Relaxed structures from a DFT study of CF3 adsorbed on Pt(111)

They can include metastable forms and reference structures, such as a clean host or a free molecule. Learned potentials proposed many of the starting structures, and made any amorphous part.

A slab (CF3Pt76), relaxed in rev-vdW-DF2 with the first 38 atoms held:
80
Lattice="12.1874 0 0 -6.0937 10.5546 0 0 0 22.5" pbc="T T F"
Pt 0 0 6
Pt 4.811 0.555 6
Pt 9.622 1.111 6
Pt 2.245 1.667 6
Pt 7.056 2.222 6
Pt -0.321 2.777 6
Pt 4.49 3.333 6
Pt 9.301 3.889 6
Pt 1.924 4.444 6
Pt 6.735 5 6
Pt -0.641 5.555 6
Pt 4.169 6.111 6
Pt -3.207 6.666 6
Pt 1.604 7.222 6
Pt 6.414 7.777 6
Pt -0.962 8.333 6
Pt 3.849 8.888 6
Pt -3.528 9.444 6
Pt 1.283 9.999 6
Pt 3.207 0.37 8.283
Pt 8.018 0.926 8.283
Pt 0.641 1.481 8.283
Pt 5.452 2.037 8.283
Pt 10.263 2.592 8.283
Pt 2.886 3.148 8.283
Pt 7.697 3.703 8.283
Pt 0.321 4.259 8.283
Pt 5.132 4.814 8.283
Pt -2.245 5.37 8.283
Pt 2.566 5.925 8.283
Pt 7.377 6.481 8.283
Pt 0 7.036 8.283
Pt 4.811 7.592 8.283
Pt -2.566 8.147 8.283
Pt 2.245 8.703 8.283
Pt -5.132 9.258 8.283
Pt -0.321 9.814 8.283
Pt 4.49 10.369 8.283
Pt 1.613 0.178 10.536
Pt 6.417 0.739 10.541
Pt 11.229 1.294 10.537
Pt 3.853 1.842 10.536
Pt 8.664 2.407 10.54
Pt 1.287 2.958 10.54
Pt 6.097 3.517 10.54
Pt -1.279 4.078 10.537
Pt 3.53 4.626 10.54
Pt 8.348 5.188 10.537
Pt 0.965 5.739 10.54
Pt 5.775 6.294 10.54
Pt 3.202 7.407 10.536
Pt -4.165 7.96 10.54
Pt 5.454 9.071 10.539
Pt 2.884 10.18 10.537
Pt -1.59 6.871 10.579
Pt 0.622 8.514 10.581
Pt -1.906 9.608 10.582
Pt 0.003 0.011 12.831
Pt 4.818 0.58 12.828
Pt 9.635 1.12 12.832
Pt 2.254 1.674 12.831
Pt 7.066 2.232 12.834
Pt -0.312 2.779 12.833
Pt 4.498 3.345 12.832
Pt 9.308 3.896 12.833
Pt 1.933 4.449 12.833
Pt 6.74 5.007 12.83
Pt -0.632 5.546 12.825
Pt 4.181 6.116 12.831
Pt -3.208 6.665 12.826
Pt 1.625 7.222 12.827
Pt 6.42 7.786 12.833
Pt 3.859 8.895 12.832
Pt -3.534 9.457 12.826
Pt 1.303 10.016 12.825
Pt -0.954 8.341 13.062
C -0.95 8.344 15.091
F -1.364 7.158 15.611
F 0.287 8.58 15.605
F -1.77 9.299 15.607

A slab (CF3Pt76), relaxed in rev-vdW-DF2 with the first 38 atoms held:
80
Lattice="12.1874 0 0 -6.0937 10.5546 0 0 0 22.5" pbc="T T F"
Pt 0 0 6
Pt 4.811 0.555 6
Pt 9.622 1.111 6
Pt 2.245 1.667 6
Pt 7.056 2.222 6
Pt -0.321 2.777 6
Pt 4.49 3.333 6
Pt 9.301 3.889 6
Pt 1.924 4.444 6
Pt 6.735 5 6
Pt -0.641 5.555 6
Pt 4.169 6.111 6
Pt -3.207 6.666 6
Pt 1.604 7.222 6
Pt 6.414 7.777 6
Pt -0.962 8.333 6
Pt 3.849 8.888 6
Pt -3.528 9.444 6
Pt 1.283 9.999 6
Pt 3.207 0.37 8.283
Pt 8.018 0.926 8.283
Pt 0.641 1.481 8.283
Pt 5.452 2.037 8.283
Pt 10.263 2.592 8.283
Pt 2.886 3.148 8.283
Pt 7.697 3.703 8.283
Pt 0.321 4.259 8.283
Pt 5.132 4.814 8.283
Pt -2.245 5.37 8.283
Pt 2.566 5.925 8.283
Pt 7.377 6.481 8.283
Pt 0 7.036 8.283
Pt 4.811 7.592 8.283
Pt -2.566 8.147 8.283
Pt 2.245 8.703 8.283
Pt -5.132 9.258 8.283
Pt -0.321 9.814 8.283
Pt 4.49 10.369 8.283
Pt 1.606 0.182 10.539
Pt 6.424 0.744 10.537
Pt 11.228 1.295 10.54
Pt 3.85 1.85 10.539
Pt 1.278 2.963 10.537
Pt 6.099 3.515 10.54
Pt 3.53 4.626 10.539
Pt 0.96 5.736 10.536
Pt 5.782 6.289 10.536
Pt -1.601 6.849 10.541
Pt 3.211 7.404 10.537
Pt -4.165 7.952 10.536
Pt 0.646 8.517 10.54
Pt 5.456 9.069 10.54
Pt -1.92 9.628 10.539
Pt 2.891 10.188 10.537
Pt 8.673 2.427 10.579
Pt -1.302 4.069 10.582
Pt 8.358 5.165 10.582
Pt 0.009 0.006 12.832
Pt 4.817 0.564 12.83
Pt 9.631 1.102 12.823
Pt 2.257 1.672 12.831
Pt 7.058 2.221 12.829
Pt -0.299 2.78 12.83
Pt 4.497 3.342 12.832
Pt 1.936 4.45 12.832
Pt 6.729 5.014 12.824
Pt -0.62 5.572 12.822
Pt 4.173 6.122 12.831
Pt -3.202 6.689 12.831
Pt 1.617 7.231 12.831
Pt 6.424 7.786 12.832
Pt -0.953 8.342 12.833
Pt 3.858 8.889 12.833
Pt -3.519 9.455 12.831
Pt 1.29 10.006 12.833
Pt 9.31 3.897 13.066
C 9.316 3.901 15.095
F 9.416 2.649 15.614
F 8.182 4.444 15.613
F -1.833 4.615 15.607
